Relaxed structures from a DFT study of a Si dangling bond (backed by three Si, a model of the Pb1 centre) near the interface of SiO2 on Si(001) (model 4)

They can include metastable forms and reference structures, such as a clean host or a free molecule. Learned potentials proposed many of the starting structures, and made any amorphous part.

A periodic cell (H5O109Si165, charge +1), relaxed in HSE06:
279
Lattice="11.5491 0 0 0 11.5491 0 0.6552 -0.0234 34.7783" pbc="T T T"
Si 10.43 0.01 0.219
O 7.788 7.363 0.283
Si 6.149 11.212 0.376
O 9.928 1.507 0.512
Si 6.23 7.721 0.564
Si 1.325 3.99 0.774
O 6.249 1.195 0.912
Si 10.487 4.205 0.933
O 5.58 6.344 1.109
Si 1.479 7.684 1.074
Si 10.645 7.712 1.077
Si 1.212 11.544 1.092
O 9.716 10.755 1.415
O 5.937 3.771 1.689
Si 1.997 2.005 1.963
Si 9.837 2.261 2.006
Si 6.011 9.548 2.036
Si 6.014 2.201 2.177
Si 2.011 5.721 2.246
Si 1.987 9.643 2.236
Si 5.879 5.294 2.31
Si 9.963 5.908 2.367
Si 9.877 9.436 2.386
Si 3.97 1.881 3.366
Si 4.051 9.588 3.404
Si 0.118 1.832 3.469
Si 7.957 1.938 3.457
Si 7.898 5.717 3.5
Si 7.844 9.507 3.535
Si 3.952 5.628 3.587
Si 0.236 5.728 3.762
Si 0.179 9.611 3.771
Si 4.004 7.651 4.817
Si 4.023 11.516 4.78
Si 7.913 11.516 4.8
Si 0.199 3.732 4.949
Si 3.956 3.708 4.899
Si 7.936 3.807 4.885
Si 7.832 7.609 4.904
Si 0.185 0.023 4.987
Si 0.222 7.652 5.063
Si 5.949 3.777 6.187
Si 5.902 7.644 6.227
Si 5.961 11.535 6.158
Si 2.102 3.734 6.314
Si 9.81 3.769 6.283
Si 9.764 7.647 6.273
Si 2.172 7.667 6.319
Si 2.157 11.526 6.258
Si 9.768 11.516 6.268
Si 5.934 9.599 7.547
Si 5.957 1.878 7.577
Si 9.779 1.868 7.649
Si 2.127 5.703 7.621
Si 5.922 5.703 7.562
Si 9.809 5.715 7.611
Si 2.134 9.605 7.642
Si 9.781 9.575 7.61
Si 2.126 1.85 7.681
Si 7.853 5.716 8.923
Si 7.843 9.572 8.937
Si 4.065 1.888 8.993
Si 7.85 1.883 8.982
Si 11.716 1.858 8.991
Si 0.185 5.718 8.959
Si 4.044 5.699 8.978
Si 0.168 9.57 8.962
Si 4.061 9.6 8.991
Si 7.86 3.828 10.319
Si 11.72 3.804 10.331
Si 4.048 7.635 10.32
Si 7.857 7.636 10.291
Si 11.729 7.633 10.319
Si 7.847 11.484 10.299
Si 11.693 11.485 10.333
Si 4.052 3.805 10.368
Si 4.053 11.525 10.351
Si 2.096 3.801 11.689
Si 5.981 3.831 11.727
Si 9.781 3.839 11.681
Si 2.112 7.613 11.671
Si 5.965 7.622 11.696
Si 9.783 7.637 11.654
Si 2.088 11.489 11.651
Si 5.976 11.518 11.707
Si 9.749 11.504 11.67
Si 2.059 1.857 13.004
Si 9.711 1.905 13.007
Si 2.111 9.553 12.985
Si 5.935 9.566 13.014
Si 9.781 9.564 12.994
Si 6.035 1.903 13.062
Si 2.109 5.708 13.082
Si 5.987 5.732 13.128
Si 9.787 5.75 13.079
Si 4.044 1.797 14.259
Si 11.626 1.886 14.313
Si 7.859 9.6 14.341
Si 11.732 9.586 14.309
Si 11.714 5.762 14.44
Si 4.008 9.492 14.366
Si 7.907 1.991 14.546
Si 4.038 5.683 14.46
Si 7.91 5.769 14.531
Si 4.063 11.444 15.637
Si 11.7 11.511 15.644
Si 3.985 3.645 15.66
Si 11.605 3.776 15.71
Si 7.936 11.494 15.711
Si 3.994 7.619 15.809
Si 11.718 7.744 15.757
Si 7.841 7.769 15.792
Si 8.008 3.931 16.06
Si 2.021 3.358 16.831
Si 2.114 0.281 16.859
Si 5.995 0.033 16.982
Si 9.786 8.137 17.056
Si 9.846 11.25 17.06
O 6.781 3.997 17.175
Si 5.925 7.602 17.154
Si 2.053 7.707 17.16
O 2.052 1.823 17.398
Si 5.441 3.098 17.404
Si 9.959 3.951 17.405
O 5.966 1.573 17.477
O 9.846 9.692 17.586
H 5.973 6.258 17.78
O 1.993 4.333 18.117
O 2.156 10.887 18.165
O 9.901 0.71 18.344
O 6.081 10.635 18.312
O 9.753 7.188 18.378
Si 1.859 5.872 18.574
O 4.644 3.277 18.804
Si 2.445 9.422 18.779
Si 10.353 5.785 18.945
Si 5.597 9.178 18.853
Si 9.837 2.209 18.986
O 4.01 9.258 19.143
O 0.388 5.988 19.245
O 3.106 6.101 19.557
O 8.432 2.366 19.781
O 11.028 2.461 20.069
O 1.647 9.459 20.187
O 6.321 8.81 20.26
H 10.136 9.621 20.321
Si 4.58 2.794 20.355
O 9.65 5.542 20.381
O 6.032 2.244 20.745
O 5.41 6.38 20.703
O 0.904 0.446 20.785
O 3.609 1.582 20.822
Si 3.951 5.715 20.861
Si 7.557 2.419 21.134
O 4.13 4.134 21.134
Si 6.318 7.571 21.31
Si 11.696 1.748 21.36
Si 1.381 10.553 21.361
O 7.818 7.055 21.503
Si 9.289 6.434 21.692
Si 10.341 9.254 21.725
O 7.699 3.823 21.931
O 10.346 7.635 21.891
O 3.099 6.331 22.068
O 8.016 1.274 22.183
O 1.001 2.827 22.228
O 2.735 10.939 22.168
Si 3.619 0.765 22.265
O 11.76 9.869 22.255
O 10.601 1.143 22.367
H 4.979 0.381 22.637
O 9.092 9.861 22.571
O 5.69 7.973 22.741
O 9.324 5.485 23.013
Si 9.27 1.393 23.212
Si 8.432 4.173 23.33
O 3.025 1.767 23.407
Si 1.906 2.92 23.589
Si 2.848 5.974 23.608
O 9.3 2.897 23.818
O 2.55 4.395 23.785
O 1.572 6.862 24.066
Si 8.734 10.262 24.088
O 9.16 0.261 24.349
Si 5.389 7.546 24.266
O 4.204 6.446 24.385
O 7.153 10.166 24.364
O 7.352 4.464 24.499
O 1.032 2.632 24.933
O 6.742 6.947 24.943
O 9.531 9.242 25.036
O 5.029 8.872 25.126
Si 0.93 7.103 25.516
Si 7.248 5.588 25.642
Si 6.093 10.016 25.567
O 11.195 6.133 25.746
O 11.962 8.618 25.809
O 5.136 2.426 25.915
O 5.28 11.377 25.851
H 5.424 3.295 26.206
Si 10.473 9.059 26.32
O 8.663 5.714 26.388
Si 0.885 2.299 26.5
O 2.115 6.665 26.524
Si 5.439 1.125 26.804
O 11.175 1.329 26.77
O 6.153 5.149 26.772
Si 10.069 6.271 26.909
O 6.935 9.575 26.9
O 2.195 1.516 27.013
O 10.406 10.41 27.159
O 9.921 7.848 27.253
O 6.936 1.107 27.404
O 0.708 3.619 27.417
Si 10.6 0.283 27.853
Si 2.598 6.604 28.048
O 2.636 10.66 28.009
O 4.46 1.013 28.108
Si 5.723 5.937 28.129
O 4.131 6.118 28.142
Si 2.882 0.707 28.21
O 10.577 5.462 28.215
O 6.54 7.328 28.256
Si 6.396 8.94 28.28
O 4.824 9.251 28.283
O 9.267 0.923 28.471
Si 11.911 4.634 28.619
O 2.463 8.089 28.656
Si 7.761 1.36 28.752
Si 3.326 9.433 28.789
O 1.635 5.605 28.866
O 11.575 -0.014 29.1
O 7.625 2.925 29.141
O 6.18 5.104 29.421
O 7.156 9.552 29.569
O 2.269 1.112 29.675
O 7.191 0.553 30.029
O 11.638 3.901 30.025
Si 6.737 3.792 30.155
Si 0.905 0.491 30.336
O 3.432 9.783 30.354
O 5.444 3.001 30.744
H 7.031 6.976 30.733
Si 7.222 10.663 30.747
O 11.602 1.57 31.176
O 1.249 10.815 31.346
Si 11.656 3.156 31.443
O 7.656 4.26 31.406
O 6.886 7.526 31.504
Si 2.493 9.836 31.646
O 8.589 10.593 31.636
O 5.947 10.573 31.745
O 1.999 8.352 32.084
Si 5.007 2.672 32.267
O 1.443 3.37 32.312
O 4.354 7.158 32.269
O 4.496 1.165 32.399
O 10.445 3.665 32.375
Si 5.91 7.05 32.686
O 3.91 3.724 32.797
O 2.189 5.782 32.833
O 3.458 10.402 32.823
Si 4.873 11.191 32.776
Si 2.869 7.244 32.887
Si 7.187 4.25 32.962
Si 9.165 10.307 33.114
O 6.308 2.914 33.208
Si 2.447 4.224 33.218
O 6.255 5.548 33.175
O 9.527 8.736 33.163
O 10.081 6.135 33.292
O 10.568 11.064 33.539
Si 10.013 4.537 33.665
O 6.16 8.056 33.937
O 8.448 4.212 33.952
Si 9.782 7.486 34.145
O 8.071 10.791 34.215
O 5.442 11.125 34.283
O 2.934 7.702 34.432

A periodic cell (H5O109Si165, net moment 1 μB), relaxed in HSE06:
279
Lattice="11.5491 0 0 0 11.5491 0 0.6552 -0.0234 34.7783" pbc="T T T"
Si 10.52 11.537 0.226
O 7.789 7.359 0.291
Si 6.166 11.209 0.383
O 9.993 1.483 0.546
Si 6.234 7.721 0.578
Si 1.335 3.945 0.8
Si 1.338 11.497 0.799
O 6.248 1.193 0.919
Si 10.497 4.19 0.946
O 5.582 6.341 1.117
Si 1.499 7.681 1.098
Si 10.661 7.696 1.1
O 9.719 10.718 1.37
O 5.93 3.766 1.699
Si 1.908 1.925 1.981
Si 9.864 2.245 2.024
Si 6.011 9.549 2.046
Si 5.997 2.193 2.19
Si 1.997 5.703 2.248
Si 1.955 9.679 2.196
Si 5.87 5.289 2.321
Si 9.962 5.895 2.375
Si 9.898 9.443 2.384
Si 3.927 1.872 3.335
Si 4.017 9.588 3.374
Si 0.13 1.896 3.519
Si 7.957 1.937 3.452
Si 7.894 5.714 3.506
Si 7.858 9.51 3.53
Si 3.936 5.622 3.591
Si 0.23 5.736 3.779
Si 0.21 9.624 3.759
Si 3.989 7.658 4.803
Si 4.011 11.515 4.763
Si 7.907 11.518 4.8
Si 3.935 3.693 4.888
Si 7.926 3.803 4.89
Si 7.827 7.614 4.903
Si 0.178 0.039 4.977
Si 0.165 3.754 4.985
Si 0.206 7.677 5.058
Si 5.947 11.534 6.146
Si 5.929 3.774 6.178
Si 5.888 7.647 6.215
Si 2.088 3.745 6.32
Si 9.787 3.793 6.309
Si 9.756 7.648 6.277
Si 2.16 7.671 6.312
Si 2.147 11.53 6.25
Si 9.767 11.522 6.263
Si 5.924 9.601 7.54
Si 5.946 1.877 7.571
Si 9.767 1.872 7.648
Si 2.12 5.712 7.622
Si 5.908 5.705 7.553
Si 9.782 5.73 7.63
Si 2.127 9.61 7.636
Si 9.77 9.582 7.606
Si 2.118 1.853 7.676
Si 7.83 5.727 8.931
Si 7.832 9.577 8.932
Si 4.056 1.892 8.989
Si 7.838 1.885 8.978
Si 11.708 1.862 8.986
Si 0.174 5.725 8.957
Si 4.035 5.707 8.977
Si 4.052 9.603 8.986
Si 11.709 9.574 8.956
Si 7.846 3.831 10.316
Si 11.711 3.809 10.326
Si 4.041 7.641 10.32
Si 7.841 7.645 10.294
Si 11.72 7.639 10.316
Si 4.045 11.529 10.347
Si 7.835 11.487 10.297
Si 11.684 11.489 10.328
Si 4.044 3.81 10.364
Si 2.079 11.492 11.646
Si 2.088 3.804 11.684
Si 5.971 3.834 11.726
Si 9.771 3.842 11.675
Si 2.103 7.618 11.667
Si 5.954 7.631 11.701
Si 9.773 7.642 11.651
Si 5.966 11.521 11.706
Si 9.739 11.508 11.665
Si 2.051 1.86 12.999
Si 9.703 1.909 13.001
Si 2.103 9.557 12.982
Si 5.926 9.573 13.017
Si 9.772 9.568 12.992
Si 6.025 1.906 13.06
Si 2.101 5.712 13.077
Si 5.979 5.736 13.126
Si 9.779 5.753 13.074
Si 4.035 1.799 14.257
Si 11.618 1.888 14.308
Si 7.852 9.606 14.34
Si 11.724 9.59 14.305
Si 11.706 5.766 14.435
Si 3.998 9.498 14.366
Si 7.901 1.994 14.542
Si 4.029 5.685 14.456
Si 7.903 5.773 14.528
Si 4.055 11.448 15.637
Si 11.694 11.514 15.642
Si 3.977 3.647 15.658
Si 11.603 3.778 15.705
Si 7.93 11.499 15.712
Si 3.988 7.622 15.804
Si 11.71 7.747 15.753
Si 7.836 7.773 15.79
Si 8.002 3.934 16.054
Si 2.015 3.359 16.829
Si 2.106 0.285 16.858
Si 5.988 0.037 16.981
Si 5.918 7.605 17.149
Si 9.78 8.141 17.054
Si 9.841 11.253 17.058
O 6.778 3.998 17.175
Si 2.046 7.709 17.154
O 2.044 1.826 17.404
Si 5.435 3.102 17.398
Si 9.955 3.953 17.398
O 5.954 1.575 17.486
O 9.84 9.696 17.589
H 5.966 6.265 17.785
O 1.989 4.335 18.118
O 2.149 10.889 18.166
O 9.901 0.712 18.346
O 6.074 10.639 18.314
O 9.751 7.192 18.379
Si 1.855 5.875 18.568
O 4.644 3.288 18.803
Si 5.592 9.18 18.846
Si 2.44 9.422 18.772
Si 10.351 5.786 18.937
Si 9.838 2.213 18.981
O 4.005 9.26 19.144
O 0.385 5.99 19.245
O 3.102 6.102 19.554
O 8.434 2.367 19.781
O 11.027 2.464 20.069
O 1.644 9.457 20.184
Si 4.58 2.798 20.349
O 6.316 8.812 20.257
H 10.138 9.627 20.32
O 9.648 5.543 20.377
O 6.031 2.248 20.744
O 5.409 6.379 20.701
O 0.905 0.447 20.783
O 3.61 1.584 20.816
Si 3.949 5.716 20.855
Si 7.557 2.42 21.131
O 4.128 4.135 21.134
Si 6.316 7.572 21.305
Si 11.694 1.748 21.357
Si 1.383 10.553 21.355
O 7.817 7.058 21.498
Si 9.289 6.436 21.685
Si 10.343 9.256 21.723
O 7.7 3.825 21.927
O 10.345 7.637 21.886
O 3.099 6.333 22.064
O 8.012 1.276 22.182
O 0.999 2.822 22.233
O 2.737 10.94 22.16
Si 3.622 0.766 22.256
O 11.764 9.87 22.254
O 10.598 1.137 22.36
H 4.981 0.378 22.627
O 9.098 9.862 22.573
O 5.691 7.974 22.739
O 9.325 5.488 23.006
Si 9.27 1.392 23.208
Si 8.435 4.174 23.325
O 3.032 1.767 23.401
Si 1.911 2.917 23.59
Si 2.849 5.974 23.604
O 9.307 2.898 23.808
O 2.554 4.394 23.778
O 1.569 6.858 24.058
Si 8.745 10.261 24.093
O 9.161 0.264 24.348
Si 5.394 7.544 24.264
O 4.205 6.448 24.38
O 7.166 10.154 24.372
O 7.358 4.46 24.495
O 1.047 2.63 24.939
O 6.748 6.939 24.934
O 9.556 9.246 25.033
O 5.04 8.867 25.128
Si 0.933 7.085 25.514
Si 7.249 5.582 25.641
Si 6.11 10.005 25.579
O 11.19 6.124 25.738
O 11.976 8.601 25.82
O 5.18 2.414 25.919
O 5.301 11.369 25.86
H 5.444 3.286 26.224
Si 10.486 9.052 26.327
O 8.664 5.706 26.387
Si 0.908 2.295 26.51
O 2.12 6.62 26.506
Si 5.471 1.115 26.816
O 11.214 1.304 26.771
O 6.151 5.141 26.764
Si 10.072 6.261 26.909
O 6.955 9.556 26.903
O 2.232 1.533 27.019
O 9.923 7.839 27.249
O 10.419 10.4 27.168
O 6.969 1.082 27.411
O 0.71 3.614 27.422
Si 10.629 0.273 27.865
Si 2.604 6.592 28.034
O 2.667 10.665 27.985
O 4.488 1.015 28.116
Si 5.729 5.925 28.13
O 4.136 6.108 28.136
Si 2.908 0.708 28.215
O 10.583 5.454 28.212
O 6.551 7.312 28.246
Si 6.416 8.925 28.29
O 4.843 9.241 28.277
O 9.302 0.932 28.47
Si 11.917 4.627 28.63
O 2.467 8.092 28.596
Si 7.789 1.346 28.763
Si 3.338 9.427 28.767
O 1.638 5.607 28.862
O 7.632 2.91 29.145
O 11.606 11.515 29.105
O 6.184 5.081 29.41
O 7.186 9.536 29.568
O 2.289 1.102 29.676
O 7.232 0.53 30.033
O 11.648 3.898 30.032
Si 6.739 3.775 30.162
Si 0.928 0.48 30.349
O 3.426 9.753 30.33
O 5.446 2.986 30.745
H 7.089 6.893 30.792
Si 7.261 10.64 30.761
O 11.614 1.566 31.163
O 7.657 4.256 31.404
O 1.278 10.804 31.351
Si 11.671 3.15 31.457
O 6.88 7.5 31.503
Si 2.511 9.805 31.643
O 8.625 10.571 31.643
O 5.976 10.553 31.738
O 2.009 8.324 32.074
Si 5.011 2.649 32.273
O 1.462 3.35 32.312
O 4.359 7.137 32.275
O 4.515 1.135 32.379
O 10.46 3.667 32.38
Si 5.913 7.032 32.701
O 3.917 3.694 32.809
O 2.202 5.754 32.83
O 3.509 10.346 32.792
Si 4.899 11.166 32.774
Si 2.873 7.219 32.898
Si 7.196 4.233 32.968
Si 9.201 10.314 33.138
O 6.322 2.892 33.199
Si 2.454 4.199 33.248
O 6.261 5.529 33.181
O 9.551 8.737 33.189
O 10.079 6.13 33.305
O 10.588 11.085 33.538
Si 10.026 4.532 33.683
O 8.458 4.193 33.949
O 6.163 8.043 33.944
Si 9.797 7.483 34.171
O 8.08 10.795 34.21
O 5.467 11.114 34.276
O 2.933 7.677 34.436

A periodic cell (H5O109Si165, charge -1), relaxed in HSE06:
279
Lattice="11.5491 0 0 0 11.5491 0 0.6552 -0.0234 34.7783" pbc="T T T"
O 7.775 7.354 0.306
Si 10.608 11.534 0.269
Si 6.183 11.212 0.387
Si 1.482 11.525 0.514
O 10.001 1.475 0.561
Si 6.222 7.725 0.59
Si 1.336 3.913 0.833
O 6.236 1.196 0.927
Si 10.497 4.181 0.957
O 5.565 6.348 1.132
Si 1.495 7.723 1.126
Si 10.655 7.699 1.126
O 9.715 10.726 1.379
O 5.906 3.767 1.709
Si 1.841 1.836 1.97
Si 9.859 2.233 2.029
Si 5.99 9.558 2.055
Si 1.903 9.793 2.126
Si 5.964 2.19 2.201
Si 1.973 5.714 2.247
Si 5.846 5.29 2.333
Si 9.949 5.889 2.381
Si 9.896 9.462 2.393
Si 3.872 1.87 3.316
Si 3.956 9.602 3.339
Si 7.939 1.94 3.45
Si 0.121 1.913 3.539
Si 7.878 5.713 3.51
Si 7.846 9.514 3.529
Si 3.907 5.625 3.596
Si 0.225 9.632 3.748
Si 0.215 5.739 3.791
Si 3.99 11.517 4.75
Si 3.963 7.676 4.785
Si 7.886 11.522 4.801
Si 3.908 3.686 4.879
Si 7.906 3.802 4.894
Si 7.809 7.619 4.902
Si 0.157 0.042 4.975
Si 0.136 3.76 5.001
Si 0.186 7.692 5.053
Si 5.922 11.538 6.14
Si 5.902 3.777 6.173
Si 5.862 7.656 6.203
Si 2.128 11.534 6.245
Si 2.067 3.751 6.321
Si 9.762 3.806 6.321
Si 2.14 7.676 6.306
Si 9.739 7.652 6.276
Si 9.75 11.525 6.261
Si 5.886 5.713 7.545
Si 5.905 9.606 7.535
Si 5.926 1.88 7.566
Si 9.748 1.876 7.647
Si 2.104 5.718 7.62
Si 9.755 5.741 7.637
Si 2.111 9.615 7.631
Si 9.75 9.586 7.605
Si 2.102 1.857 7.673
Si 7.804 5.737 8.932
Si 7.813 9.582 8.931
Si 4.039 1.897 8.988
Si 7.819 1.89 8.976
Si 11.691 1.867 8.983
Si 4.018 5.715 8.975
Si 11.704 5.732 8.954
Si 4.035 9.608 8.983
Si 11.692 9.579 8.952
Si 7.828 3.838 10.313
Si 11.696 3.815 10.322
Si 4.027 7.648 10.319
Si 11.704 7.645 10.314
Si 7.821 7.653 10.296
Si 4.03 11.534 10.345
Si 7.818 11.492 10.295
Si 11.669 11.494 10.326
Si 4.03 3.816 10.362
Si 9.757 7.648 11.649
Si 2.064 11.498 11.644
Si 2.072 3.811 11.681
Si 5.955 3.84 11.726
Si 9.755 3.849 11.671
Si 2.088 7.625 11.665
Si 5.937 7.64 11.704
Si 5.951 11.527 11.706
Si 9.724 11.513 11.662
Si 2.038 1.867 12.997
Si 9.69 1.915 12.998
Si 2.09 9.563 12.98
Si 5.912 9.581 13.02
Si 9.758 9.574 12.991
Si 6.012 1.913 13.06
Si 2.088 5.718 13.075
Si 5.967 5.742 13.126
Si 9.765 5.759 13.071
Si 4.022 1.806 14.256
Si 11.606 1.894 14.305
Si 7.84 9.614 14.342
Si 11.711 9.596 14.302
Si 11.694 5.772 14.433
Si 3.984 9.507 14.366
Si 7.889 2.001 14.54
Si 4.016 5.691 14.455
Si 7.892 5.779 14.528
Si 4.044 11.456 15.639
Si 11.685 11.52 15.64
Si 3.966 3.654 15.658
Si 11.595 3.785 15.703
Si 7.921 11.508 15.715
Si 3.977 7.628 15.802
Si 7.828 7.779 15.791
Si 11.699 7.754 15.751
Si 7.993 3.94 16.053
Si 2.006 3.364 16.83
Si 2.096 0.291 16.859
Si 5.977 0.046 16.98
Si 5.908 7.612 17.146
Si 9.772 8.149 17.055
Si 9.835 11.26 17.057
O 6.772 4.002 17.179
Si 2.037 7.714 17.152
O 2.031 1.832 17.41
Si 5.426 3.109 17.396
Si 9.95 3.961 17.397
O 5.94 1.582 17.495
O 9.832 9.704 17.594
H 5.954 6.275 17.79
O 1.978 4.339 18.122
O 2.14 10.895 18.169
O 9.905 0.717 18.349
O 6.064 10.648 18.315
O 9.748 7.202 18.383
Si 1.849 5.88 18.567
O 4.639 3.3 18.806
Si 5.584 9.186 18.842
Si 2.433 9.427 18.77
Si 10.347 5.794 18.935
Si 9.842 2.22 18.98
O 3.997 9.266 19.148
O 0.381 5.997 19.251
O 3.102 6.104 19.551
O 8.439 2.366 19.786
O 11.032 2.472 20.071
O 1.641 9.463 20.186
Si 4.581 2.807 20.349
O 6.311 8.821 20.254
H 10.143 9.642 20.324
O 9.643 5.553 20.376
O 6.033 2.256 20.743
O 5.409 6.387 20.703
O 0.91 0.455 20.788
O 3.613 1.592 20.817
Si 3.949 5.722 20.852
Si 7.559 2.425 21.131
O 4.131 4.143 21.137
Si 6.312 7.586 21.305
Si 11.695 1.754 21.36
Si 1.386 10.559 21.357
O 7.814 7.072 21.501
Si 9.286 6.448 21.683
Si 10.346 9.268 21.725
O 7.707 3.833 21.921
O 10.344 7.648 21.883
O 3.098 6.34 22.058
O 8.007 1.284 22.19
O 0.997 2.823 22.244
O 2.743 10.945 22.16
Si 3.627 0.771 22.256
O 11.768 9.878 22.258
O 10.593 1.139 22.354
H 4.987 0.385 22.624
O 9.102 9.875 22.576
O 5.684 7.993 22.735
O 9.326 5.499 23.003
Si 9.27 1.399 23.209
Si 8.44 4.182 23.32
O 3.038 1.771 23.402
Si 1.918 2.922 23.597
Si 2.848 5.982 23.598
O 9.316 2.908 23.801
O 2.566 4.399 23.771
O 1.554 6.853 24.038
Si 8.761 10.267 24.102
Si 5.397 7.556 24.263
O 9.166 0.274 24.351
O 4.2 6.467 24.372
O 7.187 10.145 24.389
O 7.359 4.46 24.484
O 6.754 6.938 24.911
O 1.066 2.639 24.952
O 9.593 9.256 25.027
O 5.056 8.873 25.14
Si 0.927 7.059 25.503
Si 7.243 5.582 25.631
Si 6.137 9.997 25.605
O 11.173 6.114 25.721
O 11.993 8.578 25.831
O 5.237 2.407 25.913
O 5.34 11.367 25.885
H 5.475 3.286 26.223
Si 10.506 9.046 26.332
O 8.655 5.702 26.382
Si 0.941 2.302 26.527
O 2.117 6.55 26.469
O 6.134 5.14 26.735
Si 5.519 1.12 26.832
O 11.27 1.28 26.779
Si 10.065 6.254 26.904
O 6.987 9.537 26.917
O 2.284 1.576 27.031
O 9.921 7.833 27.24
O 10.445 10.392 27.173
O 7.018 1.087 27.421
O 0.712 3.62 27.431
Si 10.675 0.26 27.88
O 2.725 10.689 27.941
Si 2.607 6.585 27.999
O 4.532 1.042 28.128
Si 5.73 5.911 28.12
O 4.136 6.105 28.121
Si 2.952 0.726 28.219
O 10.58 5.453 28.207
O 6.563 7.289 28.221
Si 6.45 8.902 28.311
O 4.881 9.241 28.289
O 9.353 0.939 28.473
O 2.473 8.112 28.475
Si 11.919 4.637 28.64
Si 3.357 9.428 28.723
Si 7.837 1.338 28.781
O 1.632 5.633 28.855
O 11.652 11.485 29.111
O 7.674 2.894 29.183
O 6.171 5.021 29.361
O 7.246 9.505 29.574
O 2.32 1.095 29.677
O 7.284 0.497 30.03
O 11.658 3.917 30.043
Si 6.739 3.76 30.168
O 3.385 9.709 30.286
Si 0.961 0.473 30.363
O 5.453 2.962 30.744
Si 7.318 10.614 30.773
O 11.623 1.571 31.131
H 7.419 6.776 31.099
O 7.634 4.291 31.408
O 6.804 7.421 31.448
O 1.313 10.809 31.371
Si 11.676 3.15 31.466
Si 2.523 9.768 31.636
O 6.022 10.524 31.723
O 8.675 10.563 31.662
O 1.997 8.293 32.063
O 4.538 1.09 32.34
Si 5.009 2.612 32.272
O 1.464 3.335 32.321
O 4.346 7.125 32.295
O 10.459 3.672 32.376
Si 5.896 7.01 32.717
O 3.59 10.247 32.733
O 3.913 3.652 32.81
O 2.211 5.725 32.839
Si 4.933 11.127 32.761
Si 2.857 7.2 32.915
Si 7.186 4.219 32.982
O 6.326 2.868 33.188
O 6.259 5.515 33.216
O 9.55 8.73 33.21
Si 9.245 10.322 33.174
Si 2.456 4.17 33.277
O 10.052 6.126 33.317
O 10.627 11.077 33.573
Si 10.026 4.525 33.696
O 8.458 4.166 33.946
O 6.156 8.032 33.947
Si 9.793 7.479 34.2
O 8.104 10.806 34.223
O 5.508 11.098 34.252
O 2.904 7.668 34.445
